Relaxed structures: amorphous Mo76B24

A learned potential made each cell by melting and quenching, and DFT then relaxed it at 0 K.

A cell of the glass, with its volume free (24 B and 76 Mo atoms), relaxed in r2SCAN:
100
Lattice="11.0985 0 0 0 11.0985 0 0 0 11.0985" pbc="T T T"
Mo 10.158 7.442 0.279
Mo 6.94 7.894 0.319
B 0.945 6.087 0.449
Mo 4.23 8.71 0.418
Mo 6.874 10.758 0.708
B 9.135 3.921 0.793
Mo 3.1 6.228 0.868
Mo 6.967 4.017 1.004
B 10.606 3.242 1.242
Mo 1.666 3.995 1.308
Mo 2.883 1.697 1.559
Mo 5.455 6.351 1.589
Mo 9.005 1.54 1.695
Mo 9.237 9.617 1.707
Mo 1.207 8.265 1.908
Mo 10.575 5.502 2.05
Mo 5.818 1.969 2.104
Mo 0.777 10.781 2.136
Mo 3.605 10.303 2.352
Mo 4.157 4.043 2.504
B 3.565 7.96 2.457
Mo 8.166 6.659 2.64
B 10.125 7.77 2.589
Mo 0.376 2.162 2.938
Mo 9.005 3.724 3.047
Mo 5.831 8.837 3.062
Mo 7.642 10.964 3.247
Mo 2.252 6.241 3.303
B 2.364 3.023 3.452
B 10.843 9.124 3.534
B 6.195 6.771 3.588
Mo 6.336 4.647 3.772
Mo 2.422 0.612 4.086
B 5.162 2.713 4.244
Mo 10.28 0.156 4.254
Mo 0.631 4.429 4.325
Mo 8.722 8.692 4.317
Mo 5.401 0.4 4.37
Mo 7.541 2.233 4.472
Mo 10.899 6.998 4.505
Mo 4.221 7.153 4.543
Mo 1.798 9.159 4.746
B 4.127 9.536 4.749
Mo 3.463 4.313 5.047
B 1.719 2.561 5.052
B 6.859 9.659 5.058
Mo 8.672 4.798 5.285
Mo 6.818 7.182 5.607
Mo 10.324 2.605 5.674
Mo 8.188 0.241 5.933
B 3.205 10.571 5.996
Mo 3.784 1.796 6.083
Mo 5.931 3.745 6.225
B 10.852 5.29 6.224
Mo 1.928 6.554 6.175
Mo 10.562 9.32 6.151
Mo 1.092 0.721 6.521
B 6.244 1.498 6.484
Mo 9.241 6.926 6.625
Mo 5.506 10.508 6.74
Mo 3.717 8.53 6.894
Mo 1.397 3.781 6.984
Mo 5 6.027 6.977
B 7.386 5.297 7.117
Mo 7.814 9.209 7.25
Mo 8.098 2.632 7.372
B 5.785 8.17 7.573
B 2.44 2.024 7.891
Mo 3.797 4.085 8.035
Mo 1.259 9.387 8.046
Mo 9.521 4.637 8.061
Mo 0.451 6.28 8.228
Mo 3.297 0.025 8.32
B 2.525 7.278 8.335
Mo 9.867 0.082 8.452
Mo 5.122 1.942 8.511
Mo 10.981 2.381 8.464
Mo 7.233 6.917 8.685
Mo 10.018 8.173 8.776
Mo 7.28 0.588 8.936
B 1.059 0.425 9.029
Mo 6.59 4.24 9.063
B 3.271 8.855 9.207
Mo 5.45 9.586 9.272
Mo 4.539 6.845 9.513
Mo 2.247 5.163 9.715
Mo 2.437 2.29 10.022
Mo 8.298 9.376 10.035
Mo 8.671 2.527 10.163
Mo 1.634 7.851 10.319
Mo 10.861 4.404 10.391
B 6.294 2.299 10.59
B 6.242 5.754 10.622
Mo 8.543 5.654 10.668
Mo 10.98 9.99 10.683
B 9.031 0.332 10.795
Mo 2.383 10.573 10.77
Mo 4.718 0.664 10.907
Mo 4.519 3.876 10.9
Mo 0.21 1.479 11.065

A cell of the glass, with its volume free (24 B and 76 Mo atoms), relaxed in r2SCAN:
100
Lattice="11.0841 0 0 0 11.0841 0 0 0 11.0841" pbc="T T T"
Mo 10.408 6.588 0.339
Mo 9.744 9.04 0.373
Mo 2.265 3.795 0.542
Mo 0.853 1.254 0.643
B 3.275 1.735 0.605
B 7.583 1.025 0.808
Mo 2.052 6.677 0.823
Mo 4.472 8.699 0.807
Mo 5.373 0.609 0.873
Mo 4.571 5.718 0.892
Mo 7.466 7.265 0.906
B 6.16 4.025 1.143
Mo 1.212 9.49 1.422
B 10.356 10.779 1.573
Mo 8.405 4.844 1.675
Mo 9.62 1.993 1.864
Mo 0.056 4.513 1.895
Mo 4.406 2.936 2.057
B 6.379 9.064 2.125
B 9.327 7.181 2.332
Mo 8.062 10.621 2.263
Mo 2.947 0.521 2.576
Mo 7.146 2.457 2.588
Mo 0.582 7.044 3.01
Mo 2.609 4.928 3.098
Mo 1.403 2.694 3.211
Mo 5.739 4.982 3.201
Mo 3.675 7.138 3.162
Mo 0.199 0.444 3.427
Mo 9.963 9.222 3.424
Mo 4.455 9.557 3.351
Mo 7.231 7.085 3.534
B 7.831 4.558 3.786
Mo 5.582 0.718 4.048
Mo 1.778 9.236 4.022
Mo 9.68 3.472 4.136
B 0.396 5.02 4.186
Mo 4.014 2.832 4.55
Mo 6.827 9.495 4.479
Mo 8.744 0.645 4.582
Mo 9.579 6.513 4.646
B 5.163 7.869 5.006
Mo 2.67 0.645 5.149
B 0.029 8.208 5.088
Mo 6.557 2.8 5.21
B 3.457 8.121 5.155
Mo 4.392 5.435 5.381
Mo 1.662 6.545 5.564
Mo 1.786 3.859 5.651
Mo 0.119 1.761 5.82
Mo 7.514 5.009 5.917
Mo 8.764 9.022 6.102
Mo 11.072 10.337 6.074
Mo 4.587 9.967 6.212
B 4.941 1.304 6.26
Mo 10.418 4.795 6.413
Mo 7.008 0.283 6.648
Mo 6.757 7.322 6.647
Mo 8.856 2.529 6.696
Mo 1.984 8.916 6.709
B 9.315 0.329 6.828
B 8.893 6.464 7.065
B 2.98 5.298 7.225
Mo 4.098 7.32 7.205
B 1.678 2.228 7.28
Mo 3.773 3.024 7.283
Mo 10.691 7.794 7.277
Mo 2.312 0.169 7.732
Mo 5.428 5.034 7.787
Mo 6.549 2.717 8.116
Mo 6.44 9.399 8.204
B 10.176 3.49 8.28
Mo 1.277 4.134 8.388
Mo 4.734 0.639 8.54
Mo 10.894 1.356 8.502
Mo 8.263 4.598 8.468
Mo 9.208 9.999 8.634
Mo 10.416 5.816 8.925
Mo 3.625 9.149 8.93
B 8.892 2.381 9.046
Mo 1.631 7.167 9.01
Mo 8.352 7.466 9.21
Mo 3.435 5.22 9.548
B 10.526 8.126 9.533
Mo 0.756 9.95 9.486
Mo 7.035 0.695 9.601
Mo 2.28 2.056 9.573
Mo 5.602 7.442 9.673
B 5.253 10.152 10.177
Mo 4.799 2.971 10.349
Mo 6.468 5.204 10.29
B 1.046 5.307 10.444
B 3.529 7.32 10.358
Mo 10.398 3.591 10.527
B 8.691 5.458 10.561
Mo 9.467 0.624 10.682
B 2.327 8.581 10.735
Mo 3.032 10.805 10.803
Mo 7.731 2.965 10.904
Mo 7.234 9.604 11.007

A cell of the glass, with its volume free (24 B and 76 Mo atoms), relaxed in r2SCAN:
100
Lattice="11.0857 0 0 0 11.0857 0 0 0 11.0857" pbc="T T T"
Mo 5.546 5.385 0.242
Mo 2.669 8.512 0.504
B 6.204 1.567 0.729
Mo 1.488 4.032 0.864
Mo 7.69 10.765 0.944
B 9.772 1.254 1.112
Mo 0.31 6.654 1.087
Mo 7.043 3.646 1.226
Mo 7.859 6.21 1.166
Mo 9.297 8.442 1.176
B 0.32 0.555 1.263
Mo 4.335 2.977 1.335
Mo 9.643 4.042 1.364
B 7 8.656 1.367
Mo 3.089 5.919 1.521
Mo 0.863 9.531 1.785
Mo 4.874 7.94 1.855
Mo 2.345 1.295 1.995
B 9.668 6.323 2.31
Mo 5.316 0.248 2.495
Mo 8.102 1.71 2.491
B 6.026 2.432 2.812
Mo 10.009 10.755 2.784
Mo 5.57 5.012 3.033
Mo 0.092 2.243 3.066
Mo 3.358 9.658 3.146
Mo 0.176 5.075 3.327
Mo 6.891 7.427 3.285
Mo 2.69 3.981 3.446
B 9.279 3.489 3.498
Mo 1.864 7.45 3.465
Mo 7.745 9.886 3.543
Mo 10.182 8.02 3.744
Mo 4.43 2.397 4.226
Mo 8.609 5.787 4.232
Mo 4.209 6.788 4.343
B 2.023 1.895 4.395
Mo 1.195 10.668 4.415
Mo 7.208 3.533 4.493
Mo 9.196 1.354 4.823
Mo 5.368 9.484 4.778
Mo 6.509 0.93 4.929
B 1.078 3.408 4.919
B 8.25 8.15 4.924
B 10.749 6.27 5.253
Mo 10.048 3.978 5.535
Mo 1.838 5.551 5.492
Mo 3.528 0.45 5.616
Mo 10.063 10.084 5.735
Mo 4.836 4.646 5.796
Mo 0.774 8.207 5.841
Mo 6.423 6.951 5.929
Mo 3.359 8.541 6.053
Mo 0.517 1.601 6.251
Mo 2.86 3.062 6.344
B 8.124 2.712 6.414
Mo 7.432 9.638 6.423
Mo 9.301 7.345 6.685
B 0.786 3.825 6.763
Mo 7.689 4.789 6.897
Mo 5.734 2.465 6.993
Mo 1.841 10.476 7.286
Mo 8.469 0.823 7.369
Mo 0.334 5.896 7.61
Mo 3.42 6.041 7.57
B 1.909 7.715 7.711
Mo 5.329 11.004 7.738
B 9.25 9.518 7.784
Mo 5.611 8.297 8.003
Mo 9.887 3.273 8.15
B 4.149 3.738 8.103
B 7.977 8.316 8.249
B 7.609 2.856 8.333
B 9.314 5.56 8.257
B 7.777 6.592 8.314
Mo 10.717 0.518 8.542
Mo 5.727 5.414 8.504
Mo 0.235 8.926 8.52
Mo 3.274 1.5 8.569
B 6.891 1.263 8.776
Mo 1.521 3.489 8.841
Mo 3.259 9.116 8.907
Mo 7.766 10.226 9.302
Mo 9.656 7.354 9.696
Mo 5.635 2.76 9.822
Mo 7.896 4.746 9.822
Mo 1.629 6.62 9.789
Mo 4.264 7.122 10.142
Mo 3.482 4.41 10.171
Mo 10.506 4.873 10.188
Mo 6.977 7.597 10.233
B 6.368 0.607 10.283
Mo 8.378 1.894 10.432
Mo 1.648 10.916 10.548
Mo 0.154 2.127 10.76
B 2.502 2.215 10.803
B 0.339 8.511 10.825
Mo 5.51 9.585 10.82
Mo 10.077 10.459 10.832
Mo 4.153 0.574 10.954

A cell of the glass, with its volume free (24 B and 76 Mo atoms), relaxed in r2SCAN:
100
Lattice="11.093 0 0 0 11.093 0 0 0 11.093" pbc="T T T"
Mo 1.168 1.576 0.028
Mo 3.646 0.817 0.505
Mo 5.918 6.652 0.624
B 9.555 7.472 0.6
B 9.508 4.412 0.844
Mo 2.609 3.556 0.984
Mo 7.696 8.667 1.017
Mo 10.727 9.392 0.998
Mo 2.63 6.158 1.146
B 6.263 4.614 1.644
Mo 10.248 0.851 1.725
Mo 6.797 0.301 1.83
Mo 8.147 5.892 1.833
Mo 10.837 6.112 1.762
Mo 0.191 3.452 1.992
Mo 3.891 8.241 2.028
Mo 5.391 2.611 2.079
B 5.862 9.208 2.116
Mo 1.756 10.493 2.087
B 8.927 10.173 2.276
Mo 8.631 3.071 2.394
B 1.213 1.537 2.453
Mo 4.358 10.846 2.707
Mo 4.342 5.144 2.837
Mo 1.142 8.011 3.035
Mo 9.355 7.974 2.998
Mo 2.99 2.611 3.41
B 6.913 2.261 3.625
Mo 6.225 7.361 3.57
Mo 1.475 5.069 3.699
B 2.837 9.363 3.722
Mo 6.843 4.573 3.769
Mo 8.618 0.8 3.859
Mo 7.321 9.63 3.859
B 8.127 6.414 4.066
Mo 9.791 5.027 4.249
Mo 10.501 10.08 4.172
Mo 10.976 2.23 4.26
Mo 3.214 7.061 4.283
Mo 2.32 0.41 4.568
Mo 5.796 0.686 4.711
B 3.374 4.569 4.865
Mo 5.082 3.101 5.038
Mo 4.619 9.299 5.041
Mo 0.188 7.251 5.473
Mo 8.727 8.032 5.579
Mo 7.852 2.68 5.662
B 0.416 4.969 5.738
B 9.687 1.232 5.794
Mo 1.829 3.143 5.9
Mo 5.099 5.873 5.897
Mo 1.961 9.195 5.913
Mo 7.63 5.513 6.071
Mo 8.049 10.728 6.273
Mo 2.352 5.943 6.46
B 3.805 7.752 6.521
Mo 3.787 0.647 6.635
Mo 0.617 0.759 6.626
Mo 10.111 3.51 6.688
B 5.806 10.506 6.686
Mo 6.328 8.158 6.842
B 6.157 3.942 6.938
Mo 3.888 3.79 7.343
Mo 10.638 9.424 7.341
Mo 6.125 1.689 7.574
B 2.37 1.891 7.632
B 8.349 8.968 7.715
Mo 8.975 6.764 7.812
B 4.109 6.682 7.912
Mo 9.201 1.134 8.035
Mo 0.386 5.574 8.046
Mo 4.318 9.349 8.128
Mo 2.043 7.957 8.238
Mo 7.946 3.719 8.376
Mo 0.721 2.662 8.718
Mo 6.028 5.663 8.717
B 10.928 7.64 8.663
Mo 6.846 10.555 8.79
Mo 2.138 10.903 8.787
B 10.039 4.118 8.907
B 5.625 3.414 9.066
Mo 2.695 5.163 9.321
B 4.521 0.161 9.388
Mo 3.571 2.261 9.43
Mo 6.814 7.986 9.432
B 0.487 9.12 9.45
B 7.731 1.72 9.513
Mo 10.794 0.106 9.782
Mo 9.303 8.755 9.798
Mo 9.063 5.826 10.233
Mo 3.976 7.322 10.207
Mo 5.9 1.538 10.578
Mo 9.61 2.601 10.611
Mo 0.439 4.493 10.655
Mo 0.702 7.171 10.664
Mo 7.3 3.895 10.918
Mo 2.333 9.397 10.934
Mo 8.421 0.028 10.959
Mo 4.707 4.368 10.964
Mo 5.268 9.714 11.061

A cell of the glass, with its volume free (24 B and 76 Mo atoms), relaxed in r2SCAN:
100
Lattice="11.0984 0 0 0 11.0984 0 0 0 11.0984" pbc="T T T"
Mo 9.196 2.964 0.045
Mo 7.073 9.84 0.019
B 7.323 7.544 0.377
Mo 0.961 7.989 0.568
Mo 3.011 1.635 0.786
Mo 5.045 3.767 1.125
Mo 3.311 6.386 1.057
B 7.361 3.943 1.225
Mo 0.709 10.613 1.194
Mo 9.316 0.431 1.299
Mo 0.268 2.467 1.264
Mo 2.243 4.075 1.346
Mo 10.595 5.377 1.28
Mo 6.975 1.619 1.364
Mo 9.391 8.219 1.496
Mo 4.983 10.713 1.548
Mo 5.95 7.875 2.074
Mo 7.82 5.889 2.235
B 4.788 1.825 2.26
Mo 3.12 8.881 2.299
Mo 7.232 10.13 2.717
Mo 9.171 3.437 2.784
B 1.841 2.319 2.912
B 2.734 5.305 3.093
Mo 0.974 6.728 3.103
Mo 2.975 0.481 3.431
Mo 6.458 3.628 3.445
Mo 0.742 9.161 3.401
B 9.987 5.588 3.54
Mo 10.986 1.335 3.593
Mo 3.74 3.36 3.704
Mo 0.796 4.148 3.725
Mo 4.378 6.643 3.662
Mo 9.633 10.253 3.706
Mo 8.264 1.416 3.987
Mo 5.627 1.018 4.119
B 6.63 6.577 4.076
Mo 8.795 7.69 4.122
B 6.679 8.347 4.107
Mo 4.801 9.468 4.328
B 2.77 7.949 4.455
B 2.53 9.655 4.631
Mo 8.198 5.328 5.067
B 3.905 1.799 5.328
Mo 2.612 5.738 5.273
Mo 7.382 10.072 5.348
Mo 1.675 2.16 5.379
B 5.291 2.873 5.49
Mo 10.215 3.2 5.617
Mo 5.464 5.133 5.644
Mo 0.679 10.804 5.603
Mo 10.838 6.055 5.78
Mo 7.49 3.086 6.15
B 1.131 4.292 6.141
Mo 9.819 9.069 6.118
Mo 6.436 7.588 6.182
Mo 1.31 8.238 6.245
Mo 3.372 10.953 6.233
B 5.427 9.717 6.548
Mo 8.832 0.79 6.6
Mo 3.841 8.027 6.581
Mo 3.394 3.557 6.749
Mo 5.645 0.888 6.87
B 10.98 1.565 6.927
B 9.203 4.643 6.987
Mo 8.876 7.044 7.241
B 1.418 0.96 7.469
Mo 1.979 5.727 7.844
Mo 5.465 3.272 8.047
Mo 7.287 5.208 8.004
Mo 4.688 6.005 8.023
Mo 1.092 3.118 8.129
Mo 7.344 10.012 8.076
Mo 10.546 10.628 8.097
B 7.287 1.715 8.162
Mo 2.018 10.091 8.207
Mo 9.422 2.725 8.338
Mo 0.154 7.738 8.615
Mo 4.759 9.841 8.678
Mo 3.111 1.375 9.001
Mo 10.213 5.169 8.974
Mo 7.053 7.73 9.19
B 9.195 7.214 9.416
Mo 2.617 7.924 9.432
Mo 8.391 0.736 9.84
Mo 5.643 0.934 9.82
Mo 3.725 3.855 9.921
B 3.617 6.057 9.923
Mo 0.377 0.937 10.063
B 0.016 3.3 10.086
Mo 6.884 3.29 10.115
B 0.792 9.629 10.057
Mo 1.345 5.425 10.322
Mo 9.642 9.266 10.339
B 1.704 2.873 10.388
B 10.403 6.894 10.632
Mo 5.81 5.805 10.771
Mo 4.78 8.178 10.837
Mo 8.435 5.644 10.853
Mo 2.923 10.316 10.851

A cell of the glass, with its volume free (24 B and 76 Mo atoms), relaxed in r2SCAN:
100
Lattice="11.0918 0 0 0 11.0918 0 0 0 11.0918" pbc="T T T"
Mo 3.194 10.585 0.042
Mo 4.681 6.459 0.439
Mo 10.424 4.881 0.481
Mo 2.147 4.807 0.617
Mo 8.874 0.898 0.754
Mo 2.386 7.783 0.904
B 8.354 8.265 0.935
Mo 0.452 2.435 1.021
Mo 6.817 10.299 1.038
B 6.813 7.447 1.223
Mo 10.677 8.382 1.24
B 1.408 9.783 1.317
Mo 4.896 3.812 1.641
B 7.192 4.118 1.645
Mo 4.978 8.674 1.815
Mo 8.578 5.937 1.937
B 8.876 9.697 1.872
Mo 4.361 0.988 2.071
Mo 6.723 1.829 2.228
Mo 9.205 3.046 2.222
Mo 1.916 0.707 2.27
Mo 10.687 10.956 2.399
B 0.356 4.183 2.524
Mo 0.539 6.464 2.535
Mo 2.625 3.298 2.817
Mo 5.978 6.07 2.804
Mo 3.316 6.283 2.97
Mo 2.861 9.459 3.08
Mo 7.574 8.26 3.298
B 9.532 7.021 3.612
Mo 8.223 10.99 3.653
Mo 5.59 10.563 3.815
Mo 7.041 3.951 3.935
Mo 0.241 2.369 3.963
B 3.356 0.396 4.064
B 7.961 6.08 4.192
Mo 9.828 4.793 4.255
Mo 10.266 9.055 4.285
B 6.91 1.559 4.427
B 10.214 0.375 4.606
Mo 4.818 2.05 4.631
Mo 1.419 5.004 4.649
Mo 4.237 4.461 4.654
B 10.944 6.832 4.655
Mo 4.706 8.119 4.656
Mo 1.865 7.923 4.865
Mo 1.226 10.854 4.863
Mo 8.927 2.207 5.033
Mo 2.385 2.174 5.584
B 3.423 6.277 5.575
Mo 6.204 6.444 5.592
B 6.805 2.661 5.83
Mo 8.979 7.187 5.845
Mo 7.224 9.109 5.856
Mo 3.75 10.422 6.019
Mo 6.455 0.419 6.385
Mo 7.84 4.568 6.521
Mo 9.254 10.559 6.519
B 4.311 1.419 6.737
Mo 10.725 3.997 6.711
Mo 10.972 1.289 6.753
Mo 0.441 6.863 6.826
Mo 0.966 9.436 7.032
Mo 2.277 4.746 7.107
Mo 3.219 7.663 7.304
B 1.413 2.691 7.484
Mo 4.955 5.271 7.531
Mo 8.405 2.147 7.57
B 9.55 6.068 7.731
Mo 5.526 8.918 7.842
Mo 5.944 2.572 8.006
Mo 7.344 6.619 8.227
Mo 9.311 8.563 8.196
B 2.928 9.687 8.17
Mo 3.418 2.797 8.393
Mo 1.744 0.532 8.536
Mo 4.441 0.227 8.611
B 10.74 10.402 8.616
B 6.821 4.474 8.795
Mo 9.089 4.302 9.1
Mo 0.308 5.674 9.078
Mo 7.36 11.001 9.07
B 5.134 6.768 9.191
Mo 9.86 1.276 9.363
Mo 0.597 3.123 9.449
Mo 2.754 6.135 9.519
Mo 1.046 8.612 9.571
Mo 3.941 8.569 9.915
Mo 4.799 4.295 10.023
Mo 9.45 6.983 10.248
Mo 6.808 8.28 10.199
B 5.543 10.135 10.173
Mo 9.282 9.768 10.494
Mo 7.373 2.952 10.648
Mo 5.504 1.299 10.741
Mo 0.562 0.038 10.812
B 9.671 2.909 10.898
Mo 7.033 5.547 10.875
Mo 2.849 2.165 11.019
B 0.709 6.703 11.049
